Relaxed structures from a DFT study of these cases:
- the reaction [C2H3O2]* + Hf(NMe2)4 → NMe2* + [C2H3O2]Hf(NMe2)3* (Hf(NMe2)4 = tetrakis(dimethylamido)hafnium) at a full inhibitor layer of acetic acid (bound by AcOH + OH* → C2H3O2* + H2O; 5.4 per nm²), less one molecule per cell, on amorphous Al2O3 with 7.2 OH per nm²
- tetrakis(dimethylamido)hafnium adsorbed on a full inhibitor layer of acetic acid (bound by AcOH + OH* → C2H3O2* + H2O; 5.4 per nm²), less one molecule per cell, on amorphous Al2O3 with 7.2 OH per nm²
- the reaction O-H* + Hf(NMe2)4 → O-Hf(NMe2)3* + HNMe2 (Hf(NMe2)4 = tetrakis(dimethylamido)hafnium) at a full inhibitor layer of acetic acid (bound by AcOH + OH* → C2H3O2* + H2O; 5.4 per nm²), less one molecule per cell, on amorphous Al2O3 with 7.2 OH per nm²
- the reaction O-H* + Hf(NMe2)4 → O-Hf(NMe2)3* + HNMe2 (Hf(NMe2)4 = tetrakis(dimethylamido)hafnium) at a full inhibitor layer of acetic acid (bound by AcOH + OH* → C2H3O2* + H2O; 5.4 per nm²) on amorphous Al2O3 with 7.2 OH per nm²
- tetrakis(dimethylamido)hafnium adsorbed on a full inhibitor layer of acetic acid (bound by AcOH + OH* → C2H3O2* + H2O; 5.4 per nm²) on amorphous Al2O3 with 7.2 OH per nm²

They can include metastable forms and reference structures, such as a clean host or a free molecule. Learned potentials proposed many of the starting structures, and made any amorphous part.

A slab (Al36C18H43HfN3O67), relaxed in r2SCAN+rVV10 with the first 52 atoms held:
168
Lattice="10.3634 0 0 -0.0736 10.699 0 0 0 32.5" pbc="T T F"
H 0.559 4.656 6
H 9.607 0.713 6.199
H 5.632 10.403 6.731
O 0.467 5.129 6.829
O 9.748 10.666 6.761
H 9.216 6.821 7.071
O 5.081 10.394 7.52
H 5.85 3.325 7.611
H 1.074 0.032 7.696
O 8.667 6.339 7.703
O 9.895 2.857 7.856
O 7.309 9.059 7.923
O 7.394 1.112 8.008
O 5.21 2.731 8.013
O 2.407 3.369 8.13
Al 9.449 4.684 8.081
Al 1.776 5.05 8.104
O 2.843 6.349 8.106
Al 8.641 10.293 8.097
O 1.708 0.529 8.281
Al 1.059 2.227 8.485
Al 5.694 1.061 8.626
O 7.882 4.029 8.639
O 9.609 8.793 8.656
Al 8.473 2.212 8.85
Al 5.698 9.097 8.78
Al 8.071 7.672 8.858
O 3.776 9.044 9.201
Al 3.864 3.176 9.336
O 0.419 4.942 9.326
O 9.387 0.712 9.424
Al 3.141 7.388 9.432
O 4.031 1.361 9.509
O 6.329 7.542 9.528
Al 2.936 10.63 9.5
O 5.972 10.427 9.972
Al 6.879 4.149 10.114
O 0.801 2.328 10.245
O 5.134 4.168 10.174
Al 10.305 8.272 10.16
O 1.593 7.613 10.329
O 9.011 7.104 10.36
O 7.605 2.534 10.503
O 2.728 4.054 10.619
Al 0.226 0.58 10.739
O 4.096 6.629 10.674
Al 0.954 4.024 10.781
O 1.936 10.629 10.955
O 7.274 5.504 11.122
Al 5.875 6.843 11.183
O 9.971 9.604 11.252
Al 4.009 4.947 11.604
Al 5.917 10.154 11.63
Al 8.877 5.887 11.673
O 10.026 4.54 11.901
Al 8.09 1.909 12.094
Al 2.091 7.337 12.082
O 6.418 8.499 12.142
O 9.747 1.276 12.233
O 6.945 0.635 12.53
O 2.465 5.678 12.544
O 5.3 5.933 12.618
O 4.486 10.655 12.566
Al 2.6 10.496 12.671
O 0.457 7.585 12.793
O 4.417 3.64 12.891
Al 10.088 9.211 12.928
O 2.99 8.62 12.95
O 7.718 3.278 13.163
O 2.34 1.507 13.28
O 8.619 5.991 13.461
O 0.92 10.269 13.564
Al 0.438 1.29 13.732
Al 6.045 3.542 13.695
Al 5.691 0.464 13.935
Al 9.4 4.314 13.869
O 8.772 8.547 13.926
Al 6.986 8.597 13.878
Al 3.562 2.499 14.073
O 0.098 2.933 14.249
Al 9.899 6.981 14.247
Al 2.179 5.34 14.263
Al 5.147 6.141 14.327
O 5.341 2.063 14.45
O 0.469 5.493 14.537
O 5.543 7.839 14.621
Al 3.702 8.326 14.594
O 3.468 6.481 14.818
O 6.831 10.156 14.776
O 2.727 3.81 14.964
O 6.088 4.82 14.957
O 4.149 10.195 15.038
O 9.511 0.911 15.198
O 8.643 4.003 15.616
H 2.064 3.497 15.659
O 2.268 8.603 15.658
O 3.271 1.359 15.787
O 0.263 7.715 15.765
Al 8.221 10.525 15.846
Al 9.748 2.6 15.932
C 3.675 0.22 16.012
C 1.407 7.891 16.26
Al 7.144 4.53 16.398
O 0.981 2.962 16.698
O 8.45 8.969 16.679
O 6.123 3.16 17.026
O 7.568 0.66 17.284
H 3.688 9.282 17.38
C 3.626 10.361 17.381
H 2.798 6.898 17.505
O 9.048 2.266 17.639
O 7.059 5.709 17.627
C 1.781 7.287 17.567
C 9.319 9.058 17.66
O 10.087 10.022 17.739
H 4.614 0.044 17.843
H 3.974 2.192 17.851
C 1.426 3.207 17.929
H 1.111 6.486 17.858
H 5.683 7.98 17.88
H 2.844 0.007 17.958
C 8.275 1.379 18.071
O 2.002 4.247 18.18
H 9.235 7.007 18.18
C 5.875 3.061 18.279
H 1.766 8.076 18.324
H 0.969 1.17 18.528
C 4.551 2.542 18.697
C 9.266 7.979 18.672
H 6.225 9.447 18.705
C 5.709 8.481 18.854
C 1.227 2.133 18.962
H 4.034 3.396 19.147
O 6.686 3.442 19.151
H 9.713 4.882 19.242
H 8.308 8.054 19.207
H 4.676 8.722 19.16
H 10.089 8.048 19.376
C 8.201 1.113 19.535
H 4.662 1.784 19.472
H 2.118 2.069 19.585
H 0.408 2.442 19.611
Hf 6.777 5.648 19.618
H 8.909 0.303 19.735
H 7.207 0.774 19.817
N 6.352 7.66 19.835
H 8.48 1.994 20.106
H 3.92 6.859 20.183
C 9.721 5.038 20.325
H 2.969 5.405 20.526
H 0.101 5.822 20.542
N 5.066 5.188 20.723
H 10.103 4.114 20.789
N 8.404 5.365 20.816
C 3.86 5.98 20.827
C 6.386 8.324 21.116
H 6.976 9.256 21.078
H 4.108 3.425 21.438
H 5.878 3.425 21.537
H 5.377 8.6 21.464
C 4.993 4.059 21.624
H 3.685 6.329 21.859
H 6.835 7.686 21.879
C 8.368 5.414 22.261
H 7.35 5.588 22.618
H 4.915 4.39 22.673
H 8.716 4.467 22.703
H 9.01 6.213 22.665

A slab (Al36C20H50HfN4O67), relaxed in r2SCAN+rVV10 with the first 52 atoms held:
178
Lattice="10.3634 0 0 -0.0736 10.699 0 0 0 32.5" pbc="T T F"
H 0.559 4.656 6
H 9.607 0.713 6.199
H 5.632 10.403 6.731
O 0.467 5.129 6.829
O 9.748 10.666 6.761
H 9.216 6.821 7.071
O 5.081 10.394 7.52
H 5.85 3.325 7.611
H 1.074 0.032 7.696
O 8.667 6.339 7.703
O 9.895 2.857 7.856
O 7.309 9.059 7.923
O 7.394 1.112 8.008
O 5.21 2.731 8.013
O 2.407 3.369 8.13
Al 9.449 4.684 8.081
Al 1.776 5.05 8.104
O 2.843 6.349 8.106
Al 8.641 10.293 8.097
O 1.708 0.529 8.281
Al 1.059 2.227 8.485
Al 5.694 1.061 8.626
O 7.882 4.029 8.639
O 9.609 8.793 8.656
Al 8.473 2.212 8.85
Al 5.698 9.097 8.78
Al 8.071 7.672 8.858
O 3.776 9.044 9.201
Al 3.864 3.176 9.336
O 0.419 4.942 9.326
O 9.387 0.712 9.424
Al 3.141 7.388 9.432
O 4.031 1.361 9.509
O 6.329 7.542 9.528
Al 2.936 10.63 9.5
O 5.972 10.427 9.972
Al 6.879 4.149 10.114
O 0.801 2.328 10.245
O 5.134 4.168 10.174
Al 10.305 8.272 10.16
O 1.593 7.613 10.329
O 9.011 7.104 10.36
O 7.605 2.534 10.503
O 2.728 4.054 10.619
Al 0.226 0.58 10.739
O 4.096 6.629 10.674
Al 0.954 4.024 10.781
O 1.936 10.629 10.955
O 7.274 5.504 11.122
Al 5.875 6.843 11.183
O 9.971 9.604 11.252
Al 4.009 4.947 11.604
Al 5.867 10.138 11.621
Al 8.908 5.886 11.685
O 10.042 4.462 11.944
Al 8.071 1.854 12.077
Al 1.968 7.305 12.096
O 6.375 8.488 12.11
O 9.765 1.318 12.276
O 6.853 0.65 12.522
O 2.421 5.666 12.511
O 4.407 10.571 12.548
O 4.528 3.566 12.716
O 5.253 5.947 12.652
O 0.268 7.435 12.675
Al 2.531 10.425 12.699
Al 10.033 9.09 12.912
O 2.828 8.581 13.04
O 7.766 3.184 13.194
O 2.338 1.397 13.397
O 8.546 5.832 13.425
O 0.82 10.196 13.586
Al 6.077 3.46 13.654
Al 0.373 1.187 13.832
Al 3.547 2.588 13.837
Al 9.459 4.235 13.836
Al 6.901 8.555 13.842
Al 5.532 0.416 13.93
O 8.668 8.515 13.874
Al 2.12 5.374 14.233
O 5.213 2.043 14.432
Al 5.084 6.118 14.396
Al 9.607 6.91 14.402
O 0.37 2.881 14.519
O 0.396 5.482 14.535
H 1.376 3.268 14.628
O 5.467 7.832 14.591
O 2.616 3.774 14.695
Al 3.628 8.303 14.652
O 6.743 10.125 14.709
O 3.379 6.48 14.817
O 6.109 4.751 14.881
O 4.132 10.137 15.049
O 9.369 1.045 15.141
O 0.434 7.973 15.33
O 8.74 3.885 15.555
Al 8.076 0.089 15.727
O 8.291 6.647 15.774
Al 7.517 5.046 15.928
O 2.424 8.57 16.063
Al 9.853 2.594 16.303
C 1.217 8.241 16.265
C 4.186 10.62 16.329
O 3.852 1.028 16.569
H 8.124 7.225 16.563
O 6.976 1.129 16.727
H 0.256 5.578 16.656
O 5.187 6.346 16.891
H 5.702 9.223 16.867
O 0.751 1.212 16.98
H 2.31 4.446 17.008
O 8.511 9.647 16.961
C 4.839 9.703 17.321
O 6.831 5.004 17.584
C 0.01 5.166 17.635
H 4.161 8.894 17.593
C 7.346 1.923 17.652
O 8.511 2.389 17.704
H 2.348 2.826 17.662
N 0.41 3.756 17.72
H 10.213 7.56 17.738
C 0.706 8.219 17.667
C 1.885 3.803 17.788
H 9.304 5.285 17.809
C 5.761 5.735 17.788
H 0.361 9.222 17.908
H 2.374 10.099 17.85
O 7.638 7.891 17.981
C 8.038 9.052 18.017
C 0.95 0.907 18.187
H 5.376 2.416 18.225
H 5.118 10.261 18.211
H 0.523 5.738 18.409
H 1.484 7.931 18.37
C 2.132 0.092 18.614
C 6.343 2.252 18.703
H 2.213 4.244 18.748
H 2.956 0.783 18.792
O 0.202 1.292 19.132
H 8.374 0.147 19.216
C 5.289 5.809 19.21
H 6.664 3.104 19.288
H 4.305 6.27 19.255
C 8.09 9.786 19.321
H 6.247 1.386 19.365
H 1.824 10.282 19.547
H 5.263 4.819 19.667
H 8.158 5.351 19.692
H 9.096 6.833 19.675
H 6.004 6.415 19.771
H 3.215 2.655 19.877
H 8.9 9.345 19.911
H 7.17 9.608 19.878
Hf -0.017 3.231 20.016
C 8.867 5.942 20.279
N 10.055 5.192 20.608
H 0.896 6.929 20.67
C 2.997 2.661 20.945
N 8.797 2.447 21.141
N 1.615 2.98 21.205
H 8.344 6.296 21.184
H 9.81 0.605 21.328
H 7.523 4.113 21.345
C 0.626 6.056 21.293
H 3.275 1.674 21.352
H 3.671 3.397 21.415
H 1.545 5.522 21.537
H 8.077 0.53 21.7
C 8.981 1.155 21.777
H 6.791 2.566 21.792
C 7.727 3.15 21.81
H 0.2 6.461 22.225
C 1.37 3.029 22.637
H 0.335 3.309 22.846
H 9.193 1.265 22.853
H 7.957 3.339 22.873
H 1.566 2.059 23.117
H 2.02 3.772 23.125

A slab (Al36C18H48HfN4O66), relaxed in r2SCAN+rVV10 with the first 52 atoms held:
173
Lattice="10.3634 0 0 -0.0736 10.699 0 0 0 32.5" pbc="T T F"
H 0.559 4.656 6
H 9.607 0.713 6.199
H 5.632 10.403 6.731
O 0.467 5.129 6.829
O 9.748 10.666 6.761
H 9.216 6.821 7.071
O 5.081 10.394 7.52
H 5.85 3.325 7.611
H 1.074 0.032 7.696
O 8.667 6.339 7.703
O 9.895 2.857 7.856
O 7.309 9.059 7.923
O 7.394 1.112 8.008
O 5.21 2.731 8.013
O 2.407 3.369 8.13
Al 9.449 4.684 8.081
Al 1.776 5.05 8.104
O 2.843 6.349 8.106
Al 8.641 10.293 8.097
O 1.708 0.529 8.281
Al 1.059 2.227 8.485
Al 5.694 1.061 8.626
O 7.882 4.029 8.639
O 9.609 8.793 8.656
Al 8.473 2.212 8.85
Al 5.698 9.097 8.78
Al 8.071 7.672 8.858
O 3.776 9.044 9.201
Al 3.864 3.176 9.336
O 0.419 4.942 9.326
O 9.387 0.712 9.424
Al 3.141 7.388 9.432
O 4.031 1.361 9.509
O 6.329 7.542 9.528
Al 2.936 10.63 9.5
O 5.972 10.427 9.972
Al 6.879 4.149 10.114
O 0.801 2.328 10.245
O 5.134 4.168 10.174
Al 10.305 8.272 10.16
O 1.593 7.613 10.329
O 9.011 7.104 10.36
O 7.605 2.534 10.503
O 2.728 4.054 10.619
Al 0.226 0.58 10.739
O 4.096 6.629 10.674
Al 0.954 4.024 10.781
O 1.936 10.629 10.955
O 7.274 5.504 11.122
Al 5.875 6.843 11.183
O 9.971 9.604 11.252
Al 4.009 4.947 11.604
Al 5.888 10.175 11.634
Al 8.894 5.903 11.682
O 10.041 4.503 11.931
Al 8.07 1.861 12.104
Al 1.974 7.298 12.1
O 6.362 8.491 12.119
O 9.756 1.266 12.293
O 6.829 0.692 12.549
O 4.403 10.601 12.498
O 2.437 5.66 12.558
O 5.278 5.948 12.625
O 0.296 7.473 12.737
Al 2.564 10.397 12.667
O 4.531 3.64 12.806
Al 10.037 9.133 12.919
O 2.881 8.529 13.02
O 2.339 1.44 13.216
O 7.722 3.202 13.225
O 8.571 5.901 13.428
O 0.895 10.172 13.561
Al 3.51 2.581 13.763
Al 6.068 3.459 13.781
Al 9.477 4.286 13.802
Al 6.895 8.546 13.837
Al 0.485 1.169 13.856
O 8.675 8.578 13.916
Al 5.417 0.383 13.997
Al 2.11 5.405 14.286
Al 5.092 6.116 14.32
O 0.183 2.868 14.362
Al 9.672 6.959 14.426
O 5.11 2.039 14.508
O 0.406 5.51 14.584
H 1.532 3.322 14.687
O 2.504 3.713 14.71
O 5.495 7.788 14.661
Al 3.629 8.315 14.676
O 6.656 10.096 14.675
O 3.432 6.427 14.877
O 4.018 10.131 14.945
O 6.098 4.821 15.01
O 9.332 0.859 15.199
H 3.312 10.594 15.435
O 8.71 3.989 15.526
O 0.387 8.038 15.495
O 1.773 0.954 15.716
O 8.358 6.722 15.819
Al 7.94 10.574 15.75
Al 9.573 2.496 15.948
Al 7.559 5.154 16.034
O 2.464 8.556 16.075
C 1.232 8.416 16.344
H 8.278 7.509 16.394
O 6.971 0.923 16.82
C 1.672 1.622 16.772
O 8.12 9.21 16.884
O 0.667 2.364 17.031
H 1.648 6.148 17.082
H 3.6 2.216 17.368
O 8.514 2.35 17.511
H 2.169 4.528 17.519
H 0.441 4.936 17.526
C 7.424 1.757 17.677
O 6.983 5.095 17.711
C 0.791 8.748 17.727
H 0.057 9.555 17.7
C 2.789 1.6 17.769
C 1.433 5.311 17.768
H 3.174 0.586 17.88
H 5.597 9.018 17.882
H 6.481 7.514 17.996
C 7.659 9.323 18.144
H 0.293 7.878 18.165
H 1.638 9.025 18.348
C 6.419 8.521 18.41
H 5.833 2.785 18.586
H 2.473 2.006 18.727
H 3.072 7.123 18.729
C 7.675 5.268 18.809
O 8.901 5.417 18.806
C 6.592 2.052 18.875
O 8.173 10.059 18.954
H 3.641 5.506 19.139
N 1.536 5.723 19.147
H 6.092 1.149 19.218
H 10.308 2.601 19.353
C 2.863 6.254 19.378
H 6.198 8.489 19.474
H 7.208 2.478 19.663
H 5.833 5.084 19.915
C 6.886 5.3 20.076
H 9.2 1.67 20.362
C 10.033 2.389 20.388
H 2.99 6.558 20.418
H 7.002 6.291 20.519
H 0.772 8.307 20.494
Hf 0.115 5.475 20.655
H 9.605 9.182 20.679
H 7.341 4.593 20.775
H 0.513 1.856 20.867
N 9.703 3.607 21.095
C 10.271 8.447 21.151
H 2.232 3.61 21.318
N 9.61 7.177 21.396
H 3.504 4.65 21.979
C 2.465 4.308 22.13
N 1.529 5.41 22.148
H 7.793 8.009 22.101
H 0.28 8.892 22.087
C 8.591 7.313 22.408
C 9.353 3.336 22.473
H 8.436 2.73 22.553
H 8.123 6.351 22.633
H 10.15 2.79 23.004
H 9.181 4.265 23.026
H 2.452 3.737 23.072
H 2.832 6.779 23.109
C 1.834 6.32 23.222
H 1.099 7.123 23.265
H 9.003 7.706 23.351
H 1.837 5.81 24.2

A slab (Al36C18H48HfN4O66), relaxed in r2SCAN+rVV10 with the first 52 atoms held:
173
Lattice="10.3634 0 0 -0.0736 10.699 0 0 0 32.5" pbc="T T F"
H 0.559 4.656 6
H 9.607 0.713 6.199
H 5.632 10.403 6.731
O 0.467 5.129 6.829
O 9.748 10.666 6.761
H 9.216 6.821 7.071
O 5.081 10.394 7.52
H 5.85 3.325 7.611
H 1.074 0.032 7.696
O 8.667 6.339 7.703
O 9.895 2.857 7.856
O 7.309 9.059 7.923
O 7.394 1.112 8.008
O 5.21 2.731 8.013
O 2.407 3.369 8.13
Al 9.449 4.684 8.081
Al 1.776 5.05 8.104
O 2.843 6.349 8.106
Al 8.641 10.293 8.097
O 1.708 0.529 8.281
Al 1.059 2.227 8.485
Al 5.694 1.061 8.626
O 7.882 4.029 8.639
O 9.609 8.793 8.656
Al 8.473 2.212 8.85
Al 5.698 9.097 8.78
Al 8.071 7.672 8.858
O 3.776 9.044 9.201
Al 3.864 3.176 9.336
O 0.419 4.942 9.326
O 9.387 0.712 9.424
Al 3.141 7.388 9.432
O 4.031 1.361 9.509
O 6.329 7.542 9.528
Al 2.936 10.63 9.5
O 5.972 10.427 9.972
Al 6.879 4.149 10.114
O 0.801 2.328 10.245
O 5.134 4.168 10.174
Al 10.305 8.272 10.16
O 1.593 7.613 10.329
O 9.011 7.104 10.36
O 7.605 2.534 10.503
O 2.728 4.054 10.619
Al 0.226 0.58 10.739
O 4.096 6.629 10.674
Al 0.954 4.024 10.781
O 1.936 10.629 10.955
O 7.274 5.504 11.122
Al 5.875 6.843 11.183
O 9.971 9.604 11.252
Al 4.009 4.947 11.604
Al 5.894 10.165 11.638
Al 8.891 5.907 11.684
O 10.042 4.509 11.931
Al 8.069 1.853 12.103
Al 1.976 7.301 12.1
O 6.374 8.487 12.134
O 9.757 1.267 12.29
O 4.411 10.593 12.509
O 6.845 0.668 12.568
O 2.436 5.661 12.551
O 5.273 5.942 12.617
O 0.303 7.475 12.744
Al 2.566 10.397 12.67
O 4.528 3.625 12.786
Al 10.045 9.135 12.919
O 2.881 8.531 13.025
O 2.336 1.436 13.214
O 7.715 3.198 13.212
O 8.568 5.903 13.43
O 0.898 10.175 13.57
Al 3.509 2.576 13.752
Al 6.059 3.442 13.758
Al 9.482 4.29 13.797
Al 0.48 1.174 13.853
Al 6.913 8.549 13.862
O 8.69 8.584 13.914
Al 5.427 0.369 14.013
O 0.205 2.886 14.343
Al 2.106 5.404 14.275
Al 5.078 6.118 14.305
Al 9.666 6.969 14.437
O 5.104 2.03 14.494
O 0.405 5.515 14.596
O 5.488 7.788 14.648
H 1.528 3.327 14.653
O 2.511 3.718 14.691
Al 3.626 8.316 14.684
O 6.674 10.092 14.731
O 3.425 6.425 14.875
O 6.072 4.806 14.977
O 4.019 10.127 14.96
O 9.369 0.895 15.192
O 8.703 3.97 15.514
O 0.403 8.005 15.539
H 3.318 10.599 15.451
O 1.799 0.996 15.747
O 8.334 6.73 15.781
Al 7.95 10.669 15.776
Al 9.627 2.525 15.96
Al 7.536 5.147 15.959
O 2.483 8.525 16.104
C 1.263 8.33 16.394
O 6.965 1.122 16.722
H 8.542 7.017 16.705
C 1.745 1.734 16.759
O 0.756 2.506 17.007
H 6.235 7.987 17.137
O 8.295 9.568 17.115
H 3.754 2.196 17.203
O 8.614 2.344 17.549
H 5.546 9.552 17.506
C 7.453 1.868 17.645
C 2.897 1.747 17.714
O 7.018 5.153 17.659
C 0.858 8.537 17.813
C 6.184 8.756 17.906
H 0.254 9.447 17.867
H 3.173 0.722 17.969
H 0.203 7.73 18.142
C 7.542 9.333 18.164
O 8.497 6.678 18.372
H 1.728 8.626 18.459
H 2.669 2.313 18.613
C 7.62 5.845 18.603
H 5.601 1.867 18.678
H 5.751 8.386 18.833
C 6.642 2.118 18.852
H 6.753 3.15 19.169
O 7.939 9.607 19.296
H 3.949 9.904 19.629
H 7.045 1.48 19.665
C 7.19 5.567 20.004
H 9.755 0.454 20.091
H 9.304 2.16 20.148
H 6.158 5.222 20.05
H 9.955 8.673 20.322
H 7.833 4.776 20.405
H 4.897 0.493 20.485
H 4.355 7.481 20.451
H 7.352 6.459 20.611
H 9.975 6.942 20.649
C 4.382 10.198 20.605
C 9.413 1.247 20.757
C 9.879 7.933 21.119
N 5.361 9.251 21.072
H 3.535 10.296 21.305
N 8.17 0.882 21.408
C 4.757 7.97 21.358
H 10.207 1.451 21.492
Hf 7.321 9.652 21.584
H 7.485 2.87 21.661
H 5.485 7.287 21.806
H 0.38 8.061 21.792
N 8.627 8.072 21.835
H 3.915 8.06 22.064
C 7.718 1.968 22.253
H 8.618 6.08 22.56
H 6.82 1.686 22.805
C 8.565 7.12 22.924
H 8.485 2.264 22.985
H 7.639 7.237 23.489
H 9.406 7.248 23.623
H 4.755 9.681 23.563
N 6.841 9.823 23.569
H 8.894 10.057 23.973
C 5.577 9.839 24.262
C 7.931 10.061 24.494
H 5.479 0.101 24.775
H 7.905 0.334 25.001
H 5.523 9.059 25.038
H 7.977 9.29 25.279

A slab (Al36C18H48HfN4O66), relaxed in r2SCAN+rVV10 with the first 52 atoms held:
173
Lattice="10.3634 0 0 -0.0736 10.699 0 0 0 32.5" pbc="T T F"
H 0.559 4.656 6
H 9.607 0.713 6.199
H 5.632 10.403 6.731
O 0.467 5.129 6.829
O 9.748 10.666 6.761
H 9.216 6.821 7.071
O 5.081 10.394 7.52
H 5.85 3.325 7.611
H 1.074 0.032 7.696
O 8.667 6.339 7.703
O 9.895 2.857 7.856
O 7.309 9.059 7.923
O 7.394 1.112 8.008
O 5.21 2.731 8.013
O 2.407 3.369 8.13
Al 9.449 4.684 8.081
Al 1.776 5.05 8.104
O 2.843 6.349 8.106
Al 8.641 10.293 8.097
O 1.708 0.529 8.281
Al 1.059 2.227 8.485
Al 5.694 1.061 8.626
O 7.882 4.029 8.639
O 9.609 8.793 8.656
Al 8.473 2.212 8.85
Al 5.698 9.097 8.78
Al 8.071 7.672 8.858
O 3.776 9.044 9.201
Al 3.864 3.176 9.336
O 0.419 4.942 9.326
O 9.387 0.712 9.424
Al 3.141 7.388 9.432
O 4.031 1.361 9.509
O 6.329 7.542 9.528
Al 2.936 10.63 9.5
O 5.972 10.427 9.972
Al 6.879 4.149 10.114
O 0.801 2.328 10.245
O 5.134 4.168 10.174
Al 10.305 8.272 10.16
O 1.593 7.613 10.329
O 9.011 7.104 10.36
O 7.605 2.534 10.503
O 2.728 4.054 10.619
Al 0.226 0.58 10.739
O 4.096 6.629 10.674
Al 0.954 4.024 10.781
O 1.936 10.629 10.955
O 7.274 5.504 11.122
Al 5.875 6.843 11.183
O 9.971 9.604 11.252
Al 4.009 4.947 11.604
Al 5.893 10.165 11.637
Al 8.891 5.906 11.683
O 10.043 4.51 11.932
Al 8.067 1.854 12.103
Al 1.977 7.301 12.1
O 6.373 8.487 12.133
O 9.756 1.268 12.288
O 4.41 10.593 12.51
O 6.845 0.666 12.568
O 2.436 5.662 12.552
O 5.273 5.942 12.616
O 0.305 7.476 12.745
Al 2.566 10.398 12.671
O 4.525 3.627 12.789
Al 10.046 9.136 12.919
O 2.881 8.531 13.025
O 2.336 1.437 13.22
O 7.712 3.197 13.211
O 8.57 5.903 13.43
O 0.897 10.178 13.57
Al 0.475 1.177 13.846
Al 3.509 2.576 13.76
Al 6.058 3.441 13.758
Al 9.487 4.293 13.799
Al 6.914 8.549 13.861
O 8.691 8.584 13.912
Al 5.428 0.368 14.014
O 0.207 2.886 14.344
Al 2.108 5.404 14.276
Al 5.079 6.117 14.305
Al 9.667 6.971 14.437
O 5.106 2.029 14.493
O 0.407 5.517 14.597
O 5.489 7.787 14.648
H 1.533 3.327 14.663
O 2.513 3.719 14.7
Al 3.627 8.316 14.682
O 6.675 10.091 14.731
O 3.426 6.424 14.876
O 6.073 4.806 14.977
O 4.02 10.126 14.962
O 9.372 0.895 15.19
H 3.317 10.598 15.449
O 8.705 3.972 15.512
O 0.396 8.008 15.546
O 1.816 0.994 15.767
O 8.335 6.731 15.779
Al 7.953 10.668 15.775
Al 9.627 2.526 15.96
Al 7.537 5.148 15.957
O 2.481 8.522 16.101
C 1.262 8.335 16.396
O 6.965 1.114 16.723
H 8.549 7.013 16.704
C 1.738 1.719 16.784
O 0.748 2.499 17.013
H 6.24 7.99 17.109
O 8.303 9.567 17.112
O 8.608 2.348 17.545
H 5.554 9.551 17.496
H 3.52 0.893 17.647
C 7.449 1.867 17.643
H 3.405 2.667 17.658
O 7.018 5.159 17.656
C 2.846 1.736 17.791
C 0.861 8.552 17.815
C 6.189 8.75 17.888
H 0.238 9.449 17.862
H 0.225 7.735 18.157
C 7.547 9.322 18.155
O 8.511 6.67 18.369
H 1.732 8.665 18.454
C 7.627 5.844 18.601
H 5.601 1.838 18.675
H 2.441 1.737 18.802
C 6.635 2.121 18.846
H 5.754 8.371 18.81
H 6.712 3.164 19.137
O 7.942 9.582 19.292
H 3.981 9.929 19.582
H 7.053 1.513 19.673
H 9.722 0.453 20.046
C 7.196 5.567 20.002
H 6.156 5.251 20.051
H 9.293 2.163 20.153
H 7.82 4.758 20.395
H 4.323 7.482 20.37
H 9.972 8.695 20.361
H 4.946 0.48 20.471
H 7.384 6.453 20.612
C 4.404 10.196 20.569
C 9.396 1.233 20.737
H 9.986 6.957 20.66
N 5.354 9.219 21.039
C 9.884 7.941 21.145
C 4.717 7.949 21.293
H 3.549 10.305 21.257
N 8.153 0.866 21.389
H 10.2 1.407 21.469
Hf 7.307 9.632 21.567
H 7.504 2.861 21.678
H 5.419 7.244 21.745
H 0.377 8.057 21.83
N 8.624 8.068 21.848
H 3.862 8.049 21.981
C 7.718 1.945 22.255
H 8.62 6.072 22.563
H 6.812 1.669 22.797
C 8.556 7.109 22.932
H 8.487 2.214 22.995
H 7.622 7.218 23.486
H 4.717 9.674 23.5
N 6.803 9.806 23.545
H 9.388 7.24 23.641
H 8.848 10.038 23.986
C 5.526 9.827 24.215
C 7.877 10.04 24.49
H 5.423 0.089 24.728
H 7.841 0.311 25
H 5.454 9.046 24.989
H 7.909 9.266 25.273
